Relaxed structures: P63/mmc Ti(0001) on Fd-3m Bi2Ru2O7(100)

15 cells of Ti(0001) on 2 of Bi2Ru2O7(100), with [7-5-20] along [001]; the film is strained by −0.9% and −4.6% in the plane and +1.7% along its normal. The learned potential PET-MAD placed the film on the substrate, for up to three pairs of terminations. DFT then relaxed up to 6 Å on each side of the interface, with the rest of the substrate held and the rest of the film rigid, and the same atoms of each slab alone.

The interface (Bi20O70Ru20Ti75), relaxed in r2SCAN+rVV10:
185
Lattice="7.2593 7.2593 0 -7.2593 7.2593 0 0 0 38.4" pbc="T T F"
Bi -3.632 8.499 7.449
Bi 3.627 8.499 7.449
Ru -0.003 5.698 7.669
Ru -0.003 12.957 7.669
O -3.626 10.527 7.938
O 3.633 10.527 7.938
O 0.001 3.842 8.036
O 0.001 11.102 8.036
O -5.687 5.961 8.505
O -1.583 5.96 8.495
O 1.572 5.961 8.505
O 5.676 5.96 8.495
O -5.622 8.724 8.478
O -1.635 8.719 8.478
O 1.637 8.724 8.478
O 5.624 8.719 8.478
O -3.629 7.377 9.26
O 3.63 7.377 9.26
Bi -1.818 3.436 9.392
Bi 1.819 3.443 9.397
Bi -1.818 10.696 9.392
Bi 1.819 10.702 9.397
Ru -5.436 7.276 9.912
Ru -1.82 7.273 9.909
Ru 1.823 7.276 9.912
Ru 5.439 7.273 9.909
O 0 7.242 10.654
O 0 14.502 10.654
O 0.003 3.594 10.837
O 0.003 10.853 10.837
O -5.15 8.811 11.095
O -2.104 8.813 11.095
O 2.109 8.811 11.095
O 5.155 8.813 11.095
O -5.12 5.89 11.203
O -2.138 5.892 11.201
O 2.139 5.89 11.203
O 5.121 5.892 11.201
O -3.629 3.64 11.757
O 3.63 3.64 11.757
Bi 0 1.887 12.321
Bi 0.002 5.422 12.273
Bi 0 9.147 12.321
Bi 0.002 12.681 12.273
Ru -3.627 5.422 12.359
Ru 3.632 5.422 12.359
Ru -3.628 9.132 12.369
Ru 3.632 9.132 12.369
O -3.63 7.259 13.164
O 3.63 7.259 13.164
O 0 0 13.639
O -2.15 2.15 13.639
O 2.15 2.15 13.639
O -5.109 5.109 13.639
O -2.15 5.109 13.639
O 2.15 5.109 13.639
O 5.109 5.109 13.639
O 0 7.259 13.639
O -2.15 9.409 13.639
O 2.15 9.409 13.639
O 0 3.63 14.113
O 0 10.889 14.113
Bi 1.872 7.214 14.808
Bi -5.387 7.272 14.808
Ru -1.806 3.627 14.918
Ru 1.807 3.627 14.893
Bi -1.791 7.221 14.947
Bi 5.468 7.26 14.946
Ru -1.792 10.885 14.887
Ru 1.782 10.884 14.89
O -3.607 10.881 15.785
O 3.591 10.88 15.788
O 1.585 2.085 16.125
O 1.591 5.167 16.124
O -1.612 2.095 16.232
O -1.616 5.154 16.229
O -1.548 9.332 16.213
O 1.53 9.351 16.235
O -1.548 12.435 16.209
O 1.535 12.418 16.231
O -3.624 7.228 16.53
O 3.634 7.268 16.529
O -0.072 0.126 16.577
O -0.075 7.116 16.582
Ru 0.043 2.052 17.347
Ru 0.043 5.192 17.353
Bi -3.76 5.282 17.393
Bi 3.607 5.281 17.415
Bi -3.64 9.223 17.405
Bi 3.499 9.219 17.386
Ru -0.001 8.938 17.457
Ru 0 12.825 17.455
O -0.044 10.881 18.056
O 1.24 3.624 18.279
O 5.542 5.927 18.634
O -1.717 8.573 18.636
O -5.699 5.73 18.898
O 1.561 8.773 18.897
Bi -1.558 3.62 19.076
Ru 0.699 6.996 19.189
Ru -6.564 7.506 19.184
Bi -1.718 10.881 19.402
Ti 1.329 3.621 20.127
Ti 6.187 6.668 20.175
Ti -1.07 7.834 20.176
O 2.56 10.883 20.423
O 0.727 1.855 20.506
O 0.727 5.387 20.507
O -1.983 6.232 20.553
O 5.274 8.268 20.554
Ti 1.55 9.274 20.749
Ti 1.549 12.488 20.75
O 3.102 3.62 20.776
O 3.293 6.399 20.846
O -3.968 8.103 20.846
Ti -0.93 2.219 21.642
Ti -0.929 5.023 21.643
Ti -3.336 6.559 21.812
Ti 1.522 6.561 21.8
Ti -5.738 7.94 21.8
Ti 3.919 7.947 21.813
Ti -3.567 3.62 21.936
Ti 3.973 5.006 21.871
Ti -3.284 9.495 21.872
Ti -0.569 10.882 21.858
Ti -0.559 8.882 23.351
Ti -0.558 12.877 23.355
Ti -5.2 6.253 23.893
Ti 2.062 8.237 23.906
Ti -0.27 3.62 23.973
Ti 1.503 10.877 24.011
Ti -0.344 0.847 24.058
Ti 2.212 5.048 24.092
Ti -2.701 5.059 24.063
Ti -0.346 6.394 24.058
Ti 4.56 9.441 24.066
Ti -5.047 9.454 24.093
Ti -2.493 10.88 24.112
Ti 4.37 6.636 24.182
Ti -2.894 7.863 24.183
Ti -1.02 2.17 26.385
Ti -3.439 3.622 26.385
Ti 1.4 3.622 26.385
Ti -1.02 5.074 26.385
Ti 3.82 5.074 26.385
Ti -3.439 6.526 26.385
Ti 1.4 6.526 26.385
Ti 6.24 6.526 26.385
Ti -5.859 7.978 26.385
Ti -1.02 7.977 26.385
Ti 3.82 7.978 26.385
Ti -3.439 9.429 26.385
Ti 1.4 9.429 26.385
Ti -1.02 10.881 26.385
Ti 1.4 12.333 26.385
Ti -0.29 0.717 28.772
Ti 2.129 2.169 28.772
Ti -0.29 3.621 28.772
Ti -2.71 5.073 28.772
Ti 2.13 5.073 28.772
Ti -5.13 6.525 28.772
Ti -0.29 6.525 28.772
Ti 4.549 6.525 28.772
Ti -2.71 7.976 28.772
Ti 2.13 7.976 28.772
Ti -0.29 9.428 28.772
Ti 4.549 9.428 28.772
Ti -2.71 10.88 28.772
Ti 2.13 10.88 28.772
Ti -0.29 12.332 28.772
Ti -1.032 2.167 30.984
Ti -3.452 3.618 30.984
Ti 1.388 3.618 30.984
Ti -1.032 5.07 30.984
Ti 3.808 5.07 30.984
Ti -3.452 6.522 30.984
Ti 1.388 6.522 30.984
Ti 6.227 6.522 30.984
Ti -5.871 7.974 30.984
Ti -1.032 7.974 30.984
Ti 3.808 7.974 30.984
Ti -3.452 9.426 30.984
Ti 1.388 9.426 30.984
Ti -1.032 10.878 30.984
Ti 1.388 12.33 30.984

The strained slab of P63/mmc Ti(0001) alone (Ti75), relaxed in r2SCAN+rVV10:
75
Lattice="7.2593 7.2593 0 -7.2593 7.2593 0 0 0 22.4" pbc="T T F"
Ti -0.883 2.174 6.594
Ti -3.303 3.626 6.594
Ti 1.537 3.626 6.594
Ti -0.883 5.078 6.594
Ti 3.957 5.078 6.594
Ti -3.303 6.529 6.594
Ti 1.537 6.529 6.594
Ti 6.377 6.529 6.594
Ti -5.722 7.981 6.594
Ti -0.883 7.981 6.594
Ti 3.957 7.981 6.594
Ti -3.303 9.433 6.594
Ti 1.537 9.433 6.594
Ti -0.883 10.885 6.594
Ti 1.537 12.337 6.594
Ti -0.149 0.722 8.788
Ti -0.149 3.626 8.788
Ti -2.568 5.077 8.788
Ti 2.271 5.077 8.788
Ti -4.988 6.529 8.788
Ti -0.149 6.529 8.788
Ti 4.691 6.529 8.788
Ti -2.568 7.981 8.788
Ti 2.271 7.981 8.788
Ti -4.988 9.433 8.788
Ti -0.149 9.433 8.788
Ti 4.691 9.433 8.788
Ti -2.568 10.885 8.788
Ti 2.271 10.885 8.788
Ti -0.149 12.337 8.788
Ti -0.871 2.175 11.196
Ti -3.291 3.627 11.196
Ti 1.549 3.627 11.196
Ti -0.871 5.079 11.196
Ti 3.968 5.079 11.196
Ti -3.291 6.53 11.196
Ti 1.549 6.53 11.196
Ti 6.388 6.53 11.196
Ti -5.711 7.982 11.196
Ti -0.871 7.982 11.196
Ti 3.968 7.982 11.196
Ti -3.291 9.434 11.196
Ti 1.548 9.434 11.196
Ti -0.871 10.886 11.196
Ti 1.549 12.338 11.196
Ti -0.142 0.722 13.583
Ti -0.142 3.626 13.583
Ti -2.562 5.077 13.583
Ti 2.278 5.077 13.583
Ti -4.981 6.529 13.583
Ti -0.142 6.529 13.583
Ti 4.698 6.529 13.583
Ti -2.562 7.981 13.583
Ti 2.278 7.981 13.583
Ti -4.981 9.433 13.583
Ti -0.142 9.433 13.583
Ti 4.698 9.433 13.583
Ti -2.562 10.885 13.583
Ti 2.278 10.885 13.583
Ti -0.142 12.337 13.583
Ti -0.884 2.171 15.795
Ti -3.303 3.623 15.795
Ti 1.536 3.623 15.795
Ti -0.884 5.075 15.795
Ti 3.956 5.075 15.795
Ti -3.303 6.527 15.795
Ti 1.536 6.527 15.795
Ti 6.376 6.527 15.795
Ti -5.723 7.979 15.795
Ti -0.884 7.979 15.795
Ti 3.956 7.979 15.795
Ti -3.303 9.431 15.795
Ti 1.536 9.431 15.795
Ti -0.884 10.882 15.795
Ti 1.536 12.334 15.795
